Relaxed point defects in ZnBeGe2N4 (I-4)

Each is one defect in a periodic cell, named by the atoms that it adds and removes. Nearby atoms may have rearranged, and its site needn't be the most stable one. Unless it was free, the lattice is the bulk crystal's, which may come from another functional.

Pd in place of one Ge atom (Be10Ge19N40PdZn10, charge -2), loosely relaxed in r2SCAN:
80
Lattice="4.3516 0 8.6477 -8.7032 4.3516 0 -4.3516 -8.7032 0" pbc="T T T"
Zn -4.329 -4.354 0.012
Ge -10.892 -2.19 0.011
Ge -6.521 -2.189 0.016
Ge -2.152 -2.172 0.004
Zn -8.709 -0.016 0.009
Zn 0.001 -0.003 0.01
N -7.584 -5.558 1.134
N -5.448 1.196 1.119
N -5.435 -7.504 1.183
N -3.244 -5.545 1.185
N -9.813 -3.179 1.171
N -5.452 -3.187 1.17
N -1.102 -3.187 1.168
N -7.592 -1.19 1.169
N -3.238 -1.182 1.151
N -7.605 3.152 1.175
Be -4.34 -2.175 2.146
Ge -6.51 0.016 2.126
Be -4.344 2.17 2.131
Be -4.354 -6.535 2.193
Ge -10.9 -4.358 2.17
Ge -6.513 -4.391 2.158
Ge -2.181 -4.353 2.176
Be -8.707 -2.187 2.16
Ge -2.161 0.003 2.152
Be -8.697 2.173 2.154
N -7.698 -3.299 3.138
N -3.369 -3.263 3.134
N -5.347 -1.068 3.134
N -0.983 -1.092 3.135
N -7.689 1.068 3.144
N -5.341 3.273 3.143
N -3.367 -7.637 3.197
N -5.328 -5.429 3.196
N -9.69 -1.072 3.165
N -3.356 1.068 3.151
Ge -8.696 -4.362 4.304
Zn -6.53 -2.174 4.296
Zn -2.168 -2.18 4.313
Ge -8.692 0.013 4.316
Ge -4.339 -0.022 4.31
Zn -6.506 2.165 4.315
Zn -2.217 -6.505 4.388
Ge -4.321 -4.334 4.369
Ge -0.026 -0.028 4.365
Zn -2.125 2.136 4.387
N -7.651 -5.364 5.463
N -3.07 -5.103 5.465
N -9.74 -3.355 5.46
N -5.467 -3.355 5.479
N -1.002 -3.298 5.479
N -3.335 -1.066 5.48
N -7.623 -0.986 5.471
N 1.121 -1.005 5.48
N -1.267 0.744 5.475
N -5.412 0.965 5.476
Pd -4.353 -6.522 6.251
Ge -0.015 -6.5 6.474
Be -6.584 -4.338 6.484
Be -2.114 -4.262 6.488
Ge -4.388 -2.214 6.496
Ge 0.047 -2.149 6.497
Be -2.23 -0.099 6.492
Be -6.522 -0.006 6.484
Be 2.239 -0.015 6.485
Ge -4.324 2.135 6.478
N -1.158 -5.416 7.486
N -5.696 -5.311 7.484
N -7.569 -3.21 7.489
N -3.176 -3.233 7.509
N 1.207 -3.249 7.495
N -5.548 -1.117 7.496
N -1.17 -1.135 7.509
N 1.369 0.958 7.485
N -3.178 1.056 7.492
N -5.475 3.2 7.483
Ge -2.165 -6.56 8.587
Zn -4.371 -4.417 8.59
Zn 0.036 0.059 8.568
Ge -2.169 2.204 8.585

Pd in place of one Ge atom (Be10Ge19N40PdZn10, atomic moments summing to 1.7 μB), loosely relaxed in r2SCAN:
80
Lattice="4.3516 0 8.6477 -8.7032 4.3516 0 -4.3516 -8.7032 0" pbc="T T T"
Zn -4.342 -4.348 0.006
Ge -10.889 -2.173 0.001
Ge -6.529 -2.179 0.006
Zn -8.711 -0.004 0.004
Zn -0.003 0.002 0.002
Ge -6.558 2.186 0
N -7.596 -5.546 1.146
N -5.457 1.194 1.141
N -5.438 -7.514 1.181
N -3.249 -5.538 1.174
N -9.816 -3.17 1.162
N -5.458 -3.175 1.163
N -1.109 -3.173 1.165
N -7.598 -1.183 1.164
N -3.243 -1.176 1.153
N -7.619 3.171 1.181
Be -4.356 2.182 2.149
Be -4.349 -6.522 2.18
Ge -6.524 -4.362 2.158
Ge -10.891 -4.348 2.168
Ge -2.182 -4.349 2.165
Be -8.703 -2.178 2.158
Be -4.353 -2.17 2.153
Be -0.009 -2.183 2.162
Ge -6.526 0.007 2.151
Ge -2.173 0.003 2.156
N -7.707 -3.284 3.147
N -3.364 -3.263 3.143
N -5.348 -1.066 3.148
N -3.363 -7.626 3.184
N -5.343 -5.424 3.18
N -9.705 -1.069 3.168
N -0.998 -1.079 3.15
N -7.706 1.075 3.151
N -3.357 1.072 3.158
N -5.349 3.282 3.152
Zn -2.187 -6.52 4.348
Ge -8.7 -4.353 4.31
Ge -4.351 -4.32 4.322
Zn -6.534 -2.169 4.309
Zn -2.177 -2.175 4.32
Ge -8.699 0.009 4.318
Ge -4.353 -0.006 4.318
Ge -0.002 -0.026 4.327
Zn -6.52 2.17 4.319
Zn -2.165 2.165 4.34
N -7.639 -5.347 5.473
N -3.172 -5.217 5.455
N -9.763 -3.361 5.473
N -5.443 -3.353 5.482
N -1.049 -3.335 5.482
N -7.633 -0.988 5.478
N -3.304 -1.018 5.482
N 1.088 -0.998 5.484
N -1.183 0.869 5.461
N -5.421 0.984 5.482
Pd -4.364 -6.519 6.493
Ge -0.011 -6.512 6.474
Be -6.579 -4.312 6.47
Be -2.147 -4.305 6.497
Ge -4.372 -2.183 6.491
Ge 0.013 -2.166 6.492
Be -6.531 0.002 6.484
Be -2.211 -0.044 6.499
Be 2.22 -0.029 6.47
Ge -4.343 2.161 6.475
N -1.175 -5.436 7.484
N -5.665 -5.333 7.516
N -7.551 -3.223 7.487
N -3.178 -3.24 7.493
N 1.187 -3.245 7.489
N -5.543 -1.103 7.488
N -1.183 -1.112 7.492
N 3.197 -1.124 7.483
N 1.309 0.995 7.512
N -3.177 1.091 7.489
Ge -2.144 -6.532 8.643
Zn -4.358 -4.362 8.638
Ge 2.184 -2.173 8.647
Zn 0.004 0.015 8.627

Pd in place of one Ge atom (Be10Ge19N40PdZn10, charge +2), loosely relaxed in r2SCAN:
80
Lattice="4.3516 0 8.6477 -8.7032 4.3516 0 -4.3516 -8.7032 0" pbc="T T T"
Zn -8.695 -4.342 0.003
Zn -4.363 -4.348 0.001
Ge -6.539 -2.178 0.006
N -5.461 -7.508 1.15
N -3.264 -1.181 1.141
N -7.606 3.161 1.147
N -7.602 -5.529 1.164
N -3.252 -5.535 1.161
N -9.82 -3.166 1.158
N -5.46 -3.165 1.161
N -1.11 -3.162 1.152
N -7.607 -1.179 1.161
N -5.456 1.188 1.159
Be -4.397 -6.484 2.128
Ge -10.846 -4.393 2.124
Ge -2.227 0.041 2.106
Be -8.659 2.134 2.115
Ge -6.537 -4.337 2.161
Ge -2.185 -4.348 2.156
Be -8.705 -2.171 2.16
Be -4.369 -2.165 2.155
Ge -6.525 -0.004 2.151
Be -4.354 2.181 2.156
N -3.331 -7.604 3.114
N -1.043 -1.118 3.079
N -5.349 -5.413 3.159
N -7.718 -3.271 3.155
N -3.358 -3.265 3.152
N -9.711 -1.071 3.157
N -5.349 -1.067 3.155
N -7.713 1.074 3.151
N -3.356 1.081 3.167
N -5.351 3.274 3.169
Zn -6.535 -6.503 4.313
Zn -2.169 -6.52 4.327
Ge -8.701 -4.342 4.317
Ge -4.359 -4.335 4.318
Zn -6.531 -2.172 4.318
Zn -2.195 -2.176 4.323
Ge -8.703 -0.001 4.317
Ge -4.361 0 4.317
Pd -0.04 0 4.32
Zn -6.531 2.167 4.314
N -7.633 -5.342 5.48
N -3.28 -5.34 5.468
N -5.429 -3.357 5.484
N -1.08 -3.351 5.467
N -9.772 -3.349 5.479
N -7.633 -0.984 5.478
N -3.289 -0.99 5.481
N 1.109 -1.014 5.535
N -5.432 0.999 5.48
N -1.129 1.045 5.562
Ge -4.322 -6.473 6.523
Ge 0.003 -6.512 6.479
Be -6.536 -4.334 6.479
Be -2.18 -4.34 6.48
Ge -4.365 -2.177 6.483
Ge -0.036 -2.211 6.516
Be -6.538 0.001 6.478
Be -2.22 -0.044 6.514
Be 2.21 0.068 6.507
Ge -4.36 2.183 6.472
N -5.543 -5.437 7.492
N -1.185 -5.441 7.471
N -7.531 -3.241 7.479
N -3.179 -3.242 7.483
N 1.181 -3.249 7.485
N -5.54 -1.095 7.482
N -1.194 -1.104 7.482
N 3.161 -1.093 7.471
N -3.181 1.113 7.48
N 1.186 1.118 7.484
Zn 0.002 -8.692 8.641
Ge -2.173 -6.499 8.641
Ge -6.537 -2.169 8.636
Ge 2.17 -2.168 8.635
Zn -4.352 -0.006 8.641
Zn -0.014 0.015 8.63
Ge -2.171 2.167 8.637

Pd in place of one Ge atom (Be10Ge19N40PdZn10, charge -4), loosely relaxed in r2SCAN:
80
Lattice="4.3516 0 8.6477 -8.7032 4.3516 0 -4.3516 -8.7032 0" pbc="T T T"
Zn -4.357 -4.358 0.005
Ge -10.904 -2.199 0.011
Ge -6.529 -2.186 0.002
Ge -2.163 -2.161 0.006
Zn -0.014 -0.002 0.034
N -5.459 -7.467 1.182
N -7.602 -5.535 1.235
N -3.258 -5.535 1.175
N -9.824 -3.156 1.193
N -5.467 -3.18 1.171
N -1.111 -3.196 1.158
N -7.599 -1.191 1.167
N -3.249 -1.198 1.174
N -5.464 1.183 1.218
N -7.607 3.111 1.171
Ge -10.916 -4.379 2.144
Ge -2.16 0.02 2.141
Be -8.701 2.178 2.146
Be -4.376 -6.536 2.183
Ge -6.515 -4.378 2.192
Ge -2.195 -4.352 2.178
Be -8.728 -2.176 2.165
Be -4.342 -2.181 2.153
Ge -6.532 0.005 2.162
Be -4.355 2.168 2.181
N -3.383 -3.26 3.13
N -0.985 -1.099 3.119
N -3.369 -7.649 3.171
N -5.326 -5.416 3.2
N -7.71 -3.272 3.157
N -9.697 -1.074 3.155
N -5.36 -1.086 3.153
N -7.72 1.057 3.164
N -3.369 1.064 3.157
N -5.361 3.278 3.162
Ge -8.711 -4.353 4.305
Ge -0.029 -4.342 4.324
Zn -6.546 -2.165 4.323
Zn -2.174 -2.172 4.296
Ge -4.335 -0.028 4.308
Zn -6.518 2.149 4.315
Zn -2.258 -6.534 4.384
Ge -4.313 -4.368 4.385
Ge -0.039 0.001 4.357
Zn -2.107 2.15 4.389
N -3.124 -5.189 5.421
N -1.21 0.821 5.421
N -7.655 -5.354 5.454
N -9.761 -3.361 5.46
N -5.467 -3.345 5.471
N -1.039 -3.305 5.485
N -3.325 -1.058 5.479
N -7.655 -0.979 5.483
N 1.109 -1.021 5.46
N -5.412 0.956 5.476
Ge -0.074 -6.484 6.488
Be -6.626 -4.29 6.484
Be -2.199 -4.324 6.462
Ge -4.391 -2.208 6.49
Ge 0.03 -2.148 6.487
Be 2.265 -0.075 6.48
Be -6.536 -0.004 6.49
Be -2.158 -0.032 6.455
Ge -4.292 2.117 6.477
Pd -4.34 -6.54 6.965
N -1.204 -5.396 7.484
N -7.622 -3.173 7.489
N -3.19 -3.225 7.502
N 1.192 -3.245 7.494
N -5.557 -1.115 7.496
N -1.178 -1.137 7.497
N -3.152 1.039 7.478
N -5.441 3.158 7.48
N -5.83 -5.12 7.587
N 1.491 0.75 7.596
Ge -2.303 -6.528 8.548
Ge -2.063 2.177 8.543
Zn -4.344 -4.432 8.601
Zn -4.35 -0.003 8.647
Zn -0.017 0.075 8.587

Pd in place of one Ge atom (Be10Ge19N40PdZn10, charge -3, atomic moments summing to 0.8 μB), loosely relaxed in r2SCAN:
80
Lattice="4.3516 0 8.6477 -8.7032 4.3516 0 -4.3516 -8.7032 0" pbc="T T T"
Zn -4.347 -4.354 0.009
Ge -10.904 -2.19 0.014
Ge -6.531 -2.188 0.004
Ge -2.161 -2.17 0.009
Zn -8.713 -0.011 0.005
Zn -0.011 -0.003 0.025
N -5.433 -7.495 1.208
N -7.593 -5.557 1.169
N -3.258 -5.538 1.184
N -9.825 -3.168 1.183
N -5.466 -3.183 1.168
N -1.112 -3.192 1.168
N -7.599 -1.19 1.166
N -3.245 -1.191 1.168
N -5.466 1.197 1.154
N -7.626 3.139 1.195
Ge -6.526 0.012 2.14
Be -4.354 2.167 2.15
Be -4.363 -6.536 2.204
Ge -10.913 -4.363 2.169
Ge -6.519 -4.386 2.171
Ge -2.195 -4.352 2.184
Be -8.725 -2.18 2.162
Be -4.345 -2.179 2.152
Be -0.007 -2.174 2.164
Ge -2.163 0.005 2.163
N -7.709 -3.288 3.143
N -3.385 -3.262 3.138
N -5.36 -1.073 3.142
N -0.987 -1.097 3.142
N -5.353 3.272 3.15
N -3.367 -7.642 3.195
N -5.339 -5.421 3.198
N -9.696 -1.074 3.159
N -7.707 1.061 3.155
N -3.371 1.069 3.151
Ge -8.708 -4.358 4.302
Ge -0.015 -4.342 4.32
Zn -6.541 -2.171 4.308
Zn -2.179 -2.178 4.312
Ge -4.34 -0.024 4.308
Zn -6.518 2.159 4.317
Zn -2.244 -6.519 4.395
Ge -4.325 -4.361 4.384
Ge -0.035 -0.002 4.375
Zn -2.117 2.146 4.394
N -3.128 -5.172 5.437
N -1.224 0.809 5.444
N -7.659 -5.356 5.46
N -9.754 -3.363 5.462
N -5.477 -3.35 5.478
N -1.03 -3.309 5.486
N -3.333 -1.055 5.483
N -7.644 -0.984 5.476
N 1.114 -1.013 5.477
N -5.416 0.961 5.476
Ge -0.053 -6.49 6.477
Be -6.627 -4.299 6.49
Be -2.185 -4.314 6.471
Ge -4.395 -2.209 6.49
Ge 0.031 -2.151 6.491
Be 2.261 -0.057 6.491
Be -6.534 -0.005 6.488
Be -2.179 -0.045 6.472
Ge -4.31 2.124 6.475
Pd -4.353 -6.531 6.808
N -1.19 -5.408 7.489
N -7.61 -3.182 7.495
N -3.193 -3.23 7.505
N 1.195 -3.248 7.496
N -5.558 -1.115 7.496
N -1.175 -1.135 7.503
N -3.169 1.049 7.489
N -5.455 3.172 7.488
N -5.808 -5.192 7.561
N 1.46 0.836 7.568
Ge -2.19 -6.564 8.597
Zn -4.366 -4.419 8.601
Zn 0.009 0.058 8.586
Ge -2.165 2.208 8.586

Pd in place of one Ge atom (Be10Ge19N40PdZn10, charge -1, atomic moments summing to 2.5 μB), loosely relaxed in r2SCAN:
80
Lattice="4.3516 0 8.6477 -8.7032 4.3516 0 -4.3516 -8.7032 0" pbc="T T T"
Ge -6.502 -6.542 0.006
Zn -4.347 -4.348 0.002
Ge -10.889 -2.176 0.007
Ge -2.167 -2.172 0
Zn -0.002 0 0.012
Ge -6.551 2.196 0.002
N -5.43 -7.512 1.199
N -7.592 -5.543 1.159
N -3.251 -5.534 1.173
N -9.815 -3.159 1.176
N -5.461 -3.169 1.158
N -1.105 -3.18 1.156
N -7.596 -1.184 1.16
N -3.243 -1.185 1.159
N -5.466 1.192 1.152
N -7.625 3.163 1.194
Be -4.351 -2.169 2.149
Be -4.357 2.178 2.149
Be -4.349 -6.525 2.184
Ge -6.524 -4.358 2.158
Ge -10.892 -4.35 2.166
Ge -2.182 -4.346 2.165
Be -8.707 -2.171 2.16
Be -0.01 -2.182 2.161
Ge -6.528 0.007 2.152
Ge -2.171 -0.002 2.16
N -3.368 -3.253 3.128
N -5.354 -1.07 3.15
N -0.996 -1.098 3.137
N -3.37 1.07 3.145
N -3.359 -7.632 3.177
N -5.342 -5.414 3.17
N -7.708 -3.28 3.15
N -9.691 -1.063 3.155
N -7.704 1.074 3.157
N -5.346 3.284 3.155
Zn -2.187 -6.523 4.337
Ge -8.701 -4.35 4.317
Ge -4.338 -4.327 4.318
Ge 0 -4.342 4.32
Zn -6.534 -2.173 4.318
Zn -2.178 -2.176 4.316
Ge -4.35 -0.009 4.313
Ge -0.015 -0.022 4.317
Zn -6.52 2.177 4.322
Zn -2.164 2.171 4.328
N -3.149 -5.202 5.397
N -1.207 0.85 5.393
N -7.639 -5.348 5.476
N -9.765 -3.358 5.478
N -5.445 -3.363 5.482
N -1.043 -3.327 5.482
N -7.636 -0.987 5.482
N -3.313 -1.027 5.479
N 1.09 -0.989 5.482
N -5.418 0.982 5.481
Pd -4.358 -6.526 6.487
Ge -0.02 -6.51 6.482
Be -6.566 -4.332 6.498
Be -2.167 -4.317 6.473
Ge -4.376 -2.193 6.487
Ge 0.017 -2.156 6.488
Be -6.531 0.002 6.484
Be -2.193 -0.031 6.469
Be 2.207 -0.01 6.497
Ge -4.334 2.158 6.478
N -1.185 -5.434 7.487
N -7.558 -3.217 7.493
N -3.179 -3.24 7.49
N 1.187 -3.243 7.487
N -5.545 -1.107 7.487
N -1.181 -1.108 7.487
N -3.167 1.088 7.485
N -5.499 3.221 7.486
N -5.678 -5.311 7.577
N 1.325 0.974 7.574
Zn -4.353 -4.364 8.646
Ge -2.177 -2.176 8.643
Zn -4.352 -0.004 8.643
Zn -0.001 0.02 8.636

Pd in place of one Ge atom (Be10Ge19N40PdZn10, charge +1, atomic moments summing to 0.8 μB), loosely relaxed in r2SCAN:
80
Lattice="4.3516 0 8.6477 -8.7032 4.3516 0 -4.3516 -8.7032 0" pbc="T T T"
Zn -4.366 -4.347 0.002
Ge -6.545 -2.183 0.015
N -5.464 -7.498 1.135
N -3.248 -5.526 1.148
N -9.805 -3.158 1.147
N -1.11 -3.171 1.149
N -3.266 -1.183 1.14
N -7.598 3.16 1.134
N -7.606 -5.526 1.168
N -5.465 -3.171 1.169
N -7.607 -1.178 1.17
N -5.46 1.187 1.16
Be -4.382 -6.499 2.115
Ge -10.857 -4.375 2.109
Ge -2.213 0.038 2.1
Be -8.676 2.155 2.106
Ge -6.537 -4.346 2.171
Ge -2.184 -4.349 2.153
Be -8.71 -2.167 2.163
Be -4.366 -2.167 2.158
Ge -6.531 0.006 2.163
Be -4.36 2.184 2.16
N -3.344 -7.593 3.042
N -1.029 -1.103 3.029
N -5.35 -5.424 3.163
N -7.72 -3.274 3.161
N -3.355 -3.268 3.156
N -9.715 -1.07 3.162
N -5.349 -1.064 3.158
N -7.717 1.086 3.156
N -3.352 1.082 3.16
N -5.363 3.283 3.165
Zn -2.196 -6.543 4.307
Ge -8.708 -4.346 4.321
Ge -4.355 -4.344 4.317
Ge -0.006 -4.346 4.316
Zn -6.532 -2.17 4.32
Zn -2.166 -2.151 4.301
Ge -4.356 0.006 4.316
Pd -0.019 -0.004 4.317
Zn -6.555 2.198 4.333
Zn -2.162 2.165 4.334
N -7.633 -5.348 5.477
N -3.281 -5.348 5.471
N -9.785 -3.355 5.48
N -5.425 -3.359 5.479
N -1.078 -3.342 5.47
N -7.637 -0.982 5.476
N -3.281 -0.99 5.475
N -5.432 1.004 5.475
N 1.106 -1.013 5.607
N -1.121 1.019 5.606
Ge -4.329 -6.491 6.522
Ge -0.006 -6.515 6.47
Be -6.535 -4.338 6.477
Be -2.18 -4.339 6.474
Ge -4.357 -2.175 6.474
Ge -0.034 -2.201 6.531
Be -6.537 0.004 6.477
Be -2.207 -0.033 6.521
Be 2.193 0.042 6.525
Ge -4.359 2.18 6.478
N -5.54 -5.435 7.488
N -1.185 -5.436 7.466
N 1.181 -3.258 7.491
N -7.53 -3.235 7.472
N -3.176 -3.243 7.479
N -5.534 -1.097 7.471
N -1.204 -1.11 7.503
N 3.173 -1.099 7.486
N -3.183 1.107 7.484
N 1.187 1.123 7.499
Ge -2.177 -6.491 8.64
Zn -8.698 -4.337 8.642
Zn -4.346 -4.342 8.647
Ge -6.53 -2.166 8.631
Ge 2.171 -2.174 8.639
Zn -4.354 -0.009 8.643
Zn -0.014 0.012 8.634
Ge -2.17 2.17 8.632
